Relaxed structures: amorphous Ga0.8Ge0.2O1.6 on GaN

The learned potential PET-MAD made the insulator by melting and quenching. DFT then relaxed each cell, the stacks only partly.

A periodic stack with two interfaces, and hydrogen caps where the channel is cut (Ga160Ge10H18N120O89), relaxed in r2SCAN:
397
Lattice="9.5674 5.5237 0 -9.5674 5.5237 0 0 0 47.543" pbc="T T T"
Ga -1.584 2.763 0.059
Ga -3.154 5.54 0.086
Ga 1.607 8.304 0.311
N 1.662 4.63 0.53
N 7.903 4.67 0.54
N -7.991 4.633 0.627
N -4.771 4.637 0.647
N -6.378 7.359 0.614
N -0.018 7.389 0.581
N 6.36 7.372 0.639
N 0.015 1.862 0.659
N -1.556 4.617 0.688
N -3.149 7.371 0.667
N 3.197 7.371 0.656
N 4.776 4.497 0.761
Ga 1.609 4.599 2.53
Ga 7.957 4.617 2.543
Ga -3.188 1.84 2.588
Ga 0.008 1.849 2.585
Ga 3.19 1.849 2.552
Ga -7.973 4.631 2.609
Ga -4.784 4.612 2.587
Ga -1.591 4.605 2.607
Ga 4.786 4.582 2.643
Ga -3.191 7.372 2.593
Ga -0.023 7.356 2.594
Ga 3.205 7.354 2.624
N 0 0 3.237
N -4.784 2.762 3.237
N -1.595 2.762 3.237
N 1.595 2.762 3.237
N 4.784 2.762 3.237
N -6.378 5.524 3.237
N -3.189 5.524 3.237
N 0 5.524 3.237
N 3.189 5.524 3.237
N 6.378 5.524 3.237
N -1.595 8.286 3.237
N 1.595 8.286 3.237
Ga 0 0 5.194
Ga -4.784 2.762 5.194
Ga -1.595 2.762 5.194
Ga 1.595 2.762 5.194
Ga 4.784 2.762 5.194
Ga -6.378 5.524 5.194
Ga -3.189 5.524 5.194
Ga 0 5.524 5.194
Ga 3.189 5.524 5.194
Ga 6.378 5.524 5.194
Ga -1.595 8.286 5.194
Ga 1.595 8.286 5.194
N -3.189 1.841 5.835
N 0 1.841 5.835
N 3.189 1.841 5.835
N -7.973 4.603 5.835
N -4.784 4.603 5.835
N -1.595 4.603 5.835
N 1.595 4.603 5.835
N 4.784 4.603 5.835
N 7.973 4.603 5.835
N -3.189 7.365 5.835
N 0 7.365 5.835
N 3.189 7.365 5.835
Ga -3.189 1.841 7.792
Ga 0 1.841 7.792
Ga 3.189 1.841 7.792
Ga -7.973 4.603 7.792
Ga -4.784 4.603 7.792
Ga -1.595 4.603 7.792
Ga 1.595 4.603 7.792
Ga 4.784 4.603 7.792
Ga 7.973 4.603 7.792
Ga -3.189 7.365 7.792
Ga 0 7.365 7.792
Ga 3.189 7.365 7.792
N 0 0 8.432
N -4.784 2.762 8.432
N -1.595 2.762 8.432
N 1.595 2.762 8.432
N 4.784 2.762 8.432
N -6.378 5.524 8.432
N -3.189 5.524 8.432
N 0 5.524 8.432
N 3.189 5.524 8.432
N 6.378 5.524 8.432
N -1.595 8.286 8.432
N 1.595 8.286 8.432
Ga 0 0 10.389
Ga -4.784 2.762 10.389
Ga -1.595 2.762 10.389
Ga 1.595 2.762 10.389
Ga 4.784 2.762 10.389
Ga -6.378 5.524 10.389
Ga -3.189 5.524 10.389
Ga 0 5.524 10.389
Ga 3.189 5.524 10.389
Ga 6.378 5.524 10.389
Ga -1.595 8.286 10.389
Ga 1.595 8.286 10.389
N -3.189 1.841 11.029
N 0 1.841 11.029
N 3.189 1.841 11.029
N -7.973 4.603 11.029
N -4.784 4.603 11.029
N -1.595 4.603 11.029
N 1.595 4.603 11.029
N 4.784 4.603 11.029
N 7.973 4.603 11.029
N -3.189 7.365 11.029
N 0 7.365 11.029
N 3.189 7.365 11.029
H -3.189 1.841 12.049
H 0 1.841 12.049
H 3.189 1.841 12.049
H -7.973 4.603 12.049
H -1.595 4.603 12.049
H 4.784 4.603 12.049
H -3.189 7.365 12.049
H 0 7.365 12.049
H 3.189 7.365 12.049
H -3.189 1.841 16.009
H 0 1.841 16.009
H 3.189 1.841 16.009
H -7.973 4.603 16.009
H -1.595 4.603 16.009
H 4.784 4.603 16.009
H -3.189 7.365 16.009
H 0 7.365 16.009
H 3.189 7.365 16.009
N -3.189 1.841 17.029
N 0 1.841 17.029
N 3.189 1.841 17.029
N -7.973 4.603 17.029
N -4.784 4.603 17.029
N -1.595 4.603 17.029
N 1.595 4.603 17.029
N 4.784 4.603 17.029
N 7.973 4.603 17.029
N -3.189 7.365 17.029
N 0 7.365 17.029
N 3.189 7.365 17.029
Ga 0 0 17.669
Ga -4.784 2.762 17.669
Ga -1.595 2.762 17.669
Ga 1.595 2.762 17.669
Ga 4.784 2.762 17.669
Ga -6.378 5.524 17.669
Ga -3.189 5.524 17.669
Ga 0 5.524 17.669
Ga 3.189 5.524 17.669
Ga 6.378 5.524 17.669
Ga -1.595 8.286 17.669
Ga 1.595 8.286 17.669
N 0 0 19.626
N -4.784 2.762 19.626
N -1.595 2.762 19.626
N 1.595 2.762 19.626
N 4.784 2.762 19.626
N -6.378 5.524 19.626
N -3.189 5.524 19.626
N 0 5.524 19.626
N 3.189 5.524 19.626
N 6.378 5.524 19.626
N -1.595 8.286 19.626
N 1.595 8.286 19.626
Ga -3.189 1.841 20.266
Ga 0 1.841 20.266
Ga 3.189 1.841 20.266
Ga -7.973 4.603 20.266
Ga -4.784 4.603 20.266
Ga -1.595 4.603 20.266
Ga 1.595 4.603 20.266
Ga 4.784 4.603 20.266
Ga 7.973 4.603 20.266
Ga -3.189 7.365 20.266
Ga 0 7.365 20.266
Ga 3.189 7.365 20.266
N -3.189 1.841 22.223
N 0 1.841 22.223
N 3.189 1.841 22.223
N -7.973 4.603 22.223
N -4.784 4.603 22.223
N -1.595 4.603 22.223
N 1.595 4.603 22.223
N 4.784 4.603 22.223
N 7.973 4.603 22.223
N -3.189 7.365 22.223
N 0 7.365 22.223
N 3.189 7.365 22.223
Ga 0 0 22.863
Ga -4.784 2.762 22.863
Ga -1.595 2.762 22.863
Ga 1.595 2.762 22.863
Ga 4.784 2.762 22.863
Ga -6.378 5.524 22.863
Ga -3.189 5.524 22.863
Ga 0 5.524 22.863
Ga 3.189 5.524 22.863
Ga 6.378 5.524 22.863
Ga -1.595 8.286 22.863
Ga 1.595 8.286 22.863
N 0 0 24.82
N -4.784 2.762 24.82
N -1.595 2.762 24.82
N 1.595 2.762 24.82
N 4.784 2.762 24.82
N -6.378 5.524 24.82
N -3.189 5.524 24.82
N 0 5.524 24.82
N 3.189 5.524 24.82
N 6.378 5.524 24.82
N -1.595 8.286 24.82
N 1.595 8.286 24.82
Ga -0.005 1.827 25.444
Ga -4.786 4.602 25.458
Ga -1.592 4.599 25.45
Ga 1.593 4.616 25.452
Ga 4.771 4.6 25.491
Ga -6.371 7.366 25.465
Ga -3.188 7.373 25.495
Ga 0.009 7.376 25.488
Ga 3.19 7.368 25.469
Ga 6.372 7.358 25.452
Ga -1.589 10.121 25.477
Ga 1.589 10.127 25.485
N -0.006 1.795 27.37
N 3.181 1.86 27.424
N -4.799 4.603 27.397
N -1.589 4.582 27.39
N 1.569 4.642 27.401
N 6.364 7.32 27.382
N 3.207 7.381 27.407
N -1.592 10.09 27.431
N 1.578 10.134 27.436
N 4.725 4.588 27.462
N -3.186 7.372 27.469
N 0.04 7.392 27.462
Ga 1.555 2.775 27.914
Ga -1.604 2.724 27.993
Ga -4.755 2.758 28.032
Ga -6.396 5.542 28.04
Ga -3.202 5.491 28.024
Ga -0.042 5.545 28.02
Ga 6.365 5.47 28.026
Ga 3.15 5.577 28.085
Ga -4.802 8.271 28.146
Ga -1.573 8.274 28.118
Ga 1.66 8.323 28.135
Ga -0.022 11.025 28.111
O 1.182 2.982 29.725
O -1.644 2.378 29.772
O -2.894 5.485 29.797
O -4.573 2.818 29.881
O 6.365 5.315 29.858
O -6.288 5.568 29.866
O 2.732 5.705 29.927
O 2.117 8.48 29.938
O -0.072 0.049 29.974
O 4.673 2.738 30.009
O -0.027 5.678 29.951
O -1.284 8.28 29.995
Ga 1.428 4.539 30.588
Ga -0.023 1.854 30.744
Ga 6.399 7.138 30.712
Ga -5.914 3.924 30.761
Ge -0.9 6.881 31.012
Ga 5.398 4.2 31.21
Ga -5.913 7.044 31.203
Ga 2.124 7.104 31.248
Ge -3.192 4.978 31.427
Ga -1.03 10.227 31.385
O 1.811 1.483 31.729
O 5.168 6.04 31.833
O -1.607 0.957 31.861
O -4.875 5.381 31.852
O -2.984 3.313 31.98
O -2.016 6.109 32.121
O 0.422 7.473 32.052
O -0.229 3.181 32.166
O 3.336 8.174 32.22
O -2.499 9.283 32.176
O 4.106 3.292 32.314
O 1.754 5.172 32.256
O 0.469 10.073 32.627
Ga -1.695 2.337 33.148
Ga -8.351 6.182 33.248
Ga 4.545 7.102 33.154
Ga 0.74 4.134 33.403
Ga 3.856 4.142 33.948
Ga 0.278 8.687 33.898
O -3.459 2.013 34.086
O -6.744 6.114 34.087
Ga -2.592 8.955 34.051
O -0.226 1.483 34.207
O -0.747 4.633 34.33
O 3.478 6.04 34.295
O -1.179 7.459 34.315
O 2.118 3.612 34.625
O -1.127 9.825 34.73
O 5.407 3.785 34.802
O 1.663 8.429 35.116
Ge -0.799 6.053 35.311
Ga 8.847 5.827 35.604
Ge -6.081 6.027 35.658
O -4.329 6.348 35.72
Ga 2.566 6.876 35.753
Ga 5.907 7.543 35.895
O 0.751 6.159 36.205
Ge 1.825 3.299 36.393
O -5.993 4.469 36.412
O 7.458 6.712 36.393
O -2.972 3.65 36.499
O -8.78 5.356 36.53
O 2.627 1.7 36.725
O 0.13 3.221 36.683
O -1.812 6.057 36.732
O 4.331 7.072 36.662
Ge -3.415 5.318 36.808
Ga 1.893 9.441 36.951
O 2.747 4.422 37.306
Ga -1.361 2.542 37.508
O 2.162 7.676 37.675
Ga 0.534 6.745 38.07
Ga 1.31 0.88 38.217
O -0.497 1.141 38.414
O -0.543 8.179 38.417
O -3.866 5.417 38.514
Ga 3.835 7.166 38.486
O -7.525 4.793 38.704
O -2.505 2.552 38.962
Ga 2.796 3.985 39.181
O 1.117 5.54 39.242
O 1.843 2.296 39.27
O 4.557 3.107 39.38
O 4.043 5.638 39.431
O 7.208 4.727 39.538
O -5.311 3.096 39.557
Ga -3.6 3.841 39.633
Ga -4.425 6.928 39.701
Ge -1.577 8.619 39.753
Ga -1.452 0.929 39.946
Ga -6.516 4.432 40.205
Ga 5.367 4.578 40.208
O -2.692 7.349 40.183
O -5.376 5.779 40.732
O 0.296 0.655 40.848
O -0.352 3.73 40.828
Ga 0.877 5.15 41.021
Ga 1.065 2.422 41.075
O 2.283 3.937 41.097
O -2.996 4.316 41.271
O -0.714 8.866 41.264
O 1.904 9.201 41.435
O -2.296 1.564 41.477
O 5.671 4.57 41.952
Ga 0.489 10.337 42.082
Ga -1.49 3.135 42.17
O 0.775 6.525 42.184
Ga -3.341 5.513 42.566
Ga -0.651 7.566 42.602
Ga 6.75 5.769 42.711
O 0.123 2.43 42.971
Ga 2.265 8.053 42.969
O 8.447 5.109 43.211
O -2.323 7.06 43.191
O -5.885 3.725 43.346
O -7.767 5.853 43.351
O -1.992 4.408 43.481
O -4.661 6.168 43.66
O 0.513 8.645 43.697
O 3.097 6.715 43.91
Ge -6.181 5.271 44.041
O 6.126 6.788 44.056
Ga 0.773 1.54 44.454
Ga -0.67 9.709 44.728
Ge 4.579 7.04 44.78
Ga -3.301 7.315 44.818
Ge -1.542 4.561 45.164
O 1.517 2.641 45.635
O -0.145 5.473 45.648
O -1.717 8.482 45.612
O -0.029 0.109 45.655
O -4.938 2.979 45.742
O -6.56 5.441 45.708
O -4.528 8.227 45.716
O -1.618 2.955 45.792
O -2.872 5.66 45.768
O 4.649 5.829 46.163
Ga 1.609 2.742 47.406
Ga -0.021 0.069 47.513
Ga -4.773 2.812 47.52
Ga -6.353 5.542 47.482
Ga 0.032 5.515 47.478
Ga 3.329 5.515 47.535
Ga 6.172 5.555 47.538
Ga -4.767 8.243 47.497
Ga -1.639 8.334 47.481

A periodic stack with two interfaces, and hydrogen caps where the channel is cut (Ga160Ge10H18N120O89), relaxed in r2SCAN:
397
Lattice="9.5674 5.5237 0 -9.5674 5.5237 0 0 0 48.3916" pbc="T T T"
Ga 3.209 5.508 -0.001
Ga -6.399 5.556 0.015
Ga 1.59 8.292 0.027
Ga 4.705 8.303 0.025
Ga -0.008 5.567 0.062
Ga -4.787 8.24 0.057
Ga 1.573 2.782 0.179
N -0.058 1.866 0.645
N -8 4.624 0.621
N -1.596 4.6 0.609
N 4.774 4.563 0.64
N 7.951 4.604 0.565
N -3.163 7.329 0.619
N 6.306 7.358 0.637
N 3.177 1.838 0.708
N -4.814 4.629 0.666
N 1.585 4.65 0.688
N 3.155 7.341 0.651
N -0.008 7.401 0.665
Ga -0.018 1.842 2.594
Ga -7.979 4.61 2.582
Ga -4.786 4.609 2.601
Ga -1.596 4.598 2.578
Ga 1.597 4.618 2.619
Ga 4.786 4.601 2.589
Ga 7.968 4.604 2.551
Ga -6.373 7.36 2.63
Ga -3.18 7.357 2.582
Ga -0.001 7.374 2.605
Ga 3.186 7.361 2.598
Ga 6.368 7.362 2.577
N 0 0 3.237
N -4.784 2.762 3.237
N -1.595 2.762 3.237
N 1.595 2.762 3.237
N 4.784 2.762 3.237
N -6.378 5.524 3.237
N -3.189 5.524 3.237
N 0 5.524 3.237
N 3.189 5.524 3.237
N 6.378 5.524 3.237
N -1.595 8.286 3.237
N 1.595 8.286 3.237
Ga 0 0 5.194
Ga -4.784 2.762 5.194
Ga -1.595 2.762 5.194
Ga 1.595 2.762 5.194
Ga 4.784 2.762 5.194
Ga -6.378 5.524 5.194
Ga -3.189 5.524 5.194
Ga 0 5.524 5.194
Ga 3.189 5.524 5.194
Ga 6.378 5.524 5.194
Ga -1.595 8.286 5.194
Ga 1.595 8.286 5.194
N -3.189 1.841 5.835
N 0 1.841 5.835
N 3.189 1.841 5.835
N -7.973 4.603 5.835
N -4.784 4.603 5.835
N -1.595 4.603 5.835
N 1.595 4.603 5.835
N 4.784 4.603 5.835
N 7.973 4.603 5.835
N -3.189 7.365 5.835
N 0 7.365 5.835
N 3.189 7.365 5.835
Ga -3.189 1.841 7.792
Ga 0 1.841 7.792
Ga 3.189 1.841 7.792
Ga -7.973 4.603 7.792
Ga -4.784 4.603 7.792
Ga -1.595 4.603 7.792
Ga 1.595 4.603 7.792
Ga 4.784 4.603 7.792
Ga 7.973 4.603 7.792
Ga -3.189 7.365 7.792
Ga 0 7.365 7.792
Ga 3.189 7.365 7.792
N 0 0 8.432
N -4.784 2.762 8.432
N -1.595 2.762 8.432
N 1.595 2.762 8.432
N 4.784 2.762 8.432
N -6.378 5.524 8.432
N -3.189 5.524 8.432
N 0 5.524 8.432
N 3.189 5.524 8.432
N 6.378 5.524 8.432
N -1.595 8.286 8.432
N 1.595 8.286 8.432
Ga 0 0 10.389
Ga -4.784 2.762 10.389
Ga -1.595 2.762 10.389
Ga 1.595 2.762 10.389
Ga 4.784 2.762 10.389
Ga -6.378 5.524 10.389
Ga -3.189 5.524 10.389
Ga 0 5.524 10.389
Ga 3.189 5.524 10.389
Ga 6.378 5.524 10.389
Ga -1.595 8.286 10.389
Ga 1.595 8.286 10.389
N -3.189 1.841 11.029
N 0 1.841 11.029
N 3.189 1.841 11.029
N -7.973 4.603 11.029
N -4.784 4.603 11.029
N -1.595 4.603 11.029
N 1.595 4.603 11.029
N 4.784 4.603 11.029
N 7.973 4.603 11.029
N -3.189 7.365 11.029
N 0 7.365 11.029
N 3.189 7.365 11.029
H -3.189 1.841 12.049
H 0 1.841 12.049
H 3.189 1.841 12.049
H -7.973 4.603 12.049
H -1.595 4.603 12.049
H 4.784 4.603 12.049
H -3.189 7.365 12.049
H 0 7.365 12.049
H 3.189 7.365 12.049
H -3.189 1.841 16.009
H 0 1.841 16.009
H 3.189 1.841 16.009
H -7.973 4.603 16.009
H -1.595 4.603 16.009
H 4.784 4.603 16.009
H -3.189 7.365 16.009
H 0 7.365 16.009
H 3.189 7.365 16.009
N -3.189 1.841 17.029
N 0 1.841 17.029
N 3.189 1.841 17.029
N -7.973 4.603 17.029
N -4.784 4.603 17.029
N -1.595 4.603 17.029
N 1.595 4.603 17.029
N 4.784 4.603 17.029
N 7.973 4.603 17.029
N -3.189 7.365 17.029
N 0 7.365 17.029
N 3.189 7.365 17.029
Ga 0 0 17.669
Ga -4.784 2.762 17.669
Ga -1.595 2.762 17.669
Ga 1.595 2.762 17.669
Ga 4.784 2.762 17.669
Ga -6.378 5.524 17.669
Ga -3.189 5.524 17.669
Ga 0 5.524 17.669
Ga 3.189 5.524 17.669
Ga 6.378 5.524 17.669
Ga -1.595 8.286 17.669
Ga 1.595 8.286 17.669
N 0 0 19.626
N -4.784 2.762 19.626
N -1.595 2.762 19.626
N 1.595 2.762 19.626
N 4.784 2.762 19.626
N -6.378 5.524 19.626
N -3.189 5.524 19.626
N 0 5.524 19.626
N 3.189 5.524 19.626
N 6.378 5.524 19.626
N -1.595 8.286 19.626
N 1.595 8.286 19.626
Ga -3.189 1.841 20.266
Ga 0 1.841 20.266
Ga 3.189 1.841 20.266
Ga -7.973 4.603 20.266
Ga -4.784 4.603 20.266
Ga -1.595 4.603 20.266
Ga 1.595 4.603 20.266
Ga 4.784 4.603 20.266
Ga 7.973 4.603 20.266
Ga -3.189 7.365 20.266
Ga 0 7.365 20.266
Ga 3.189 7.365 20.266
N -3.189 1.841 22.223
N 0 1.841 22.223
N 3.189 1.841 22.223
N -7.973 4.603 22.223
N -4.784 4.603 22.223
N -1.595 4.603 22.223
N 1.595 4.603 22.223
N 4.784 4.603 22.223
N 7.973 4.603 22.223
N -3.189 7.365 22.223
N 0 7.365 22.223
N 3.189 7.365 22.223
Ga 0 0 22.863
Ga -4.784 2.762 22.863
Ga -1.595 2.762 22.863
Ga 1.595 2.762 22.863
Ga 4.784 2.762 22.863
Ga -6.378 5.524 22.863
Ga -3.189 5.524 22.863
Ga 0 5.524 22.863
Ga 3.189 5.524 22.863
Ga 6.378 5.524 22.863
Ga -1.595 8.286 22.863
Ga 1.595 8.286 22.863
N 0 0 24.82
N -4.784 2.762 24.82
N -1.595 2.762 24.82
N 1.595 2.762 24.82
N 4.784 2.762 24.82
N -6.378 5.524 24.82
N -3.189 5.524 24.82
N 0 5.524 24.82
N 3.189 5.524 24.82
N 6.378 5.524 24.82
N -1.595 8.286 24.82
N 1.595 8.286 24.82
Ga 4.792 4.608 25.442
Ga -6.372 7.365 25.447
Ga -0.002 7.368 25.425
Ga 3.2 7.361 25.442
Ga -3.18 1.836 25.505
Ga -0.007 1.836 25.452
Ga -7.97 4.612 25.479
Ga -4.777 4.605 25.481
Ga -1.602 4.602 25.491
Ga 1.593 4.613 25.475
Ga 7.971 4.605 25.465
Ga -3.18 7.351 25.505
N 0.015 7.388 27.333
N 0.008 1.817 27.376
N -4.768 4.603 27.427
N 4.819 4.61 27.359
N 3.234 7.342 27.36
N -6.344 7.383 27.378
N -1.59 10.126 27.394
N -3.143 1.828 27.494
N -7.944 4.618 27.462
N -1.594 4.6 27.452
N 1.589 4.63 27.458
N -3.153 7.325 27.509
Ga 1.637 8.262 27.936
Ga 1.593 2.753 27.963
Ga 4.82 2.79 27.996
Ga 3.237 5.511 28.027
Ga -0.016 5.588 28.02
Ga -1.546 8.299 28.048
Ga -1.529 2.752 28.101
Ga 6.393 5.489 28.098
Ga -6.34 5.558 28.055
Ga 4.801 8.274 28.056
Ga -0.008 11.033 28.066
Ga -3.198 5.467 28.2
O 1.667 7.818 29.715
O 1.614 2.461 29.763
O 4.658 2.97 29.832
O -0.473 5.976 29.825
O -1.128 8.526 29.837
O -1.11 2.952 29.925
O 6.399 5.111 29.937
O 3.559 5.506 29.85
O 9.347 5.631 29.897
O -6.034 5.784 29.9
O 4.592 8.308 29.863
O -3.243 5.021 30.072
Ga 3.193 1.972 30.648
Ga -1.519 4.622 30.675
Ge 0.211 7.524 30.695
Ga 0.152 1.733 30.829
Ga -5.143 4.413 30.874
Ge 4.891 4.542 30.891
Ga 3.279 7.147 30.856
Ga -1.462 10.128 31.008
O 3.087 8.774 31.729
O 1.374 6.459 31.757
O 3.788 3.309 31.988
O 4.524 5.976 31.974
O -0.169 8.71 32.023
O -0.987 0.934 32.101
O 1.777 1.707 32.079
O 6.605 4.078 32.147
O -0.627 4.523 32.225
O -5.252 5.291 32.598
Ge 0.603 5.437 33.038
Ge 2.522 2.859 33.177
Ga -6.126 3.753 33.461
O -3.07 7.207 33.493
O -4.548 2.738 33.562
Ga 5.226 6.433 33.598
Ge -1.237 1.433 33.805
O 1.694 4.242 33.79
Ga 0.439 8.382 33.782
Ge -2.79 8.902 33.798
Ga -4.546 6.326 33.977
O -1.734 3.079 34.087
O 6.925 5.95 34.163
O 0.196 6.612 34.22
O -6.116 7.49 34.4
O 1.937 9.136 34.431
O -1.166 9.112 34.592
O 0.258 1.166 34.658
Ga -3.351 3.37 34.824
O 5.687 3.706 35.119
O -4.437 4.869 35.131
O 4.357 6.066 35.124
Ga 3.604 2.432 36.229
Ge 5.292 5.116 36.25
Ga 0.495 1.176 36.465
O -3.391 2.561 36.456
Ga -1.141 9.44 36.454
O 3.858 4.117 36.847
O -4.691 6.871 36.774
O -1.156 4.878 36.975
Ga -4.909 5.135 37.006
O 0.4 10.398 36.972
O 2.021 2.024 37.086
O 6.982 4.966 37.081
O -6.258 3.683 37.162
O -0.94 1.895 37.347
O -0.344 7.993 37.253
Ga 1.487 8.746 37.508
Ga -2.136 3.507 37.614
O 4.702 6.205 37.748
O 1.716 6.716 37.738
Ga -0.234 6.18 37.827
Ga 4.746 8.105 37.804
Ga 3 5.427 37.879
O -3.878 4.254 38.225
Ga 7.706 6.219 38.382
Ga 2.252 2.364 38.972
O -2.691 2.172 39.144
O 2.254 4.265 39.121
O 1.495 9.265 39.376
O 0.829 1.473 39.575
O -0.348 5.677 39.576
O -5.749 7.185 39.563
O 8.313 5.118 39.721
O 4.108 7.821 39.69
Ga -8.907 5.286 39.98
Ga 1.154 5.184 40.362
Ga 5.746 7.649 40.542
Ga 2.524 8.239 40.51
O 1.742 6.787 41.277
Ge -5.362 7.187 41.261
Ga 7.965 5.164 41.59
O 6.431 6.241 41.625
O -4.203 8.436 41.608
O -4.755 5.533 41.683
O 0.304 10.645 41.813
O 1.708 4.395 41.914
O 2.525 9.2 42.136
O 2.751 1.749 42.205
O -4.412 2.843 42.157
Ge -5.426 4.247 42.607
O -1.495 9.158 42.64
Ga 1.86 6.01 43.04
Ga 0.506 9.154 42.954
Ga -3.252 8.703 43.127
Ga 2.138 3.123 43.219
Ga 5.376 6.637 43.164
O 3.622 6.207 43.754
O 5.864 4.867 43.937
O 0.676 7.445 43.875
O -1.116 0.755 44.135
O -3.21 7.187 44.084
O 1.227 4.624 44.227
O -5.346 4.308 44.379
O -3.48 2.135 44.539
O 3.573 3.331 44.546
O 1.215 10.022 44.517
O 1.591 1.719 44.559
Ge 0.406 0.505 44.914
Ga 4.419 4.939 45.105
Ga 7.28 6.608 45.546
Ga -3.737 3.608 45.649
Ga -6.753 4.026 45.656
Ga 0.17 7.417 45.676
Ga 3.102 1.968 45.762
Ga -3.179 7.084 45.818
Ga 1.599 4.602 45.955
O -0.298 0.36 46.546
O -3.259 5.32 46.475
O 3.22 5.376 46.524
O 6.104 5.509 46.495
O -6.66 5.717 46.547
O -1.524 7.861 46.482
O -2.146 2.73 46.555
O -5.253 3.16 46.646
O 0.305 5.764 46.613
O -4.727 7.828 46.637
O 1.529 8.396 46.552
O 1.827 2.97 46.778
Ga -0.017 0.038 48.341
Ga -1.667 2.756 48.337
Ga 6.318 5.517 48.321
Ga -3.212 5.469 48.369
Ga -1.587 8.275 48.354
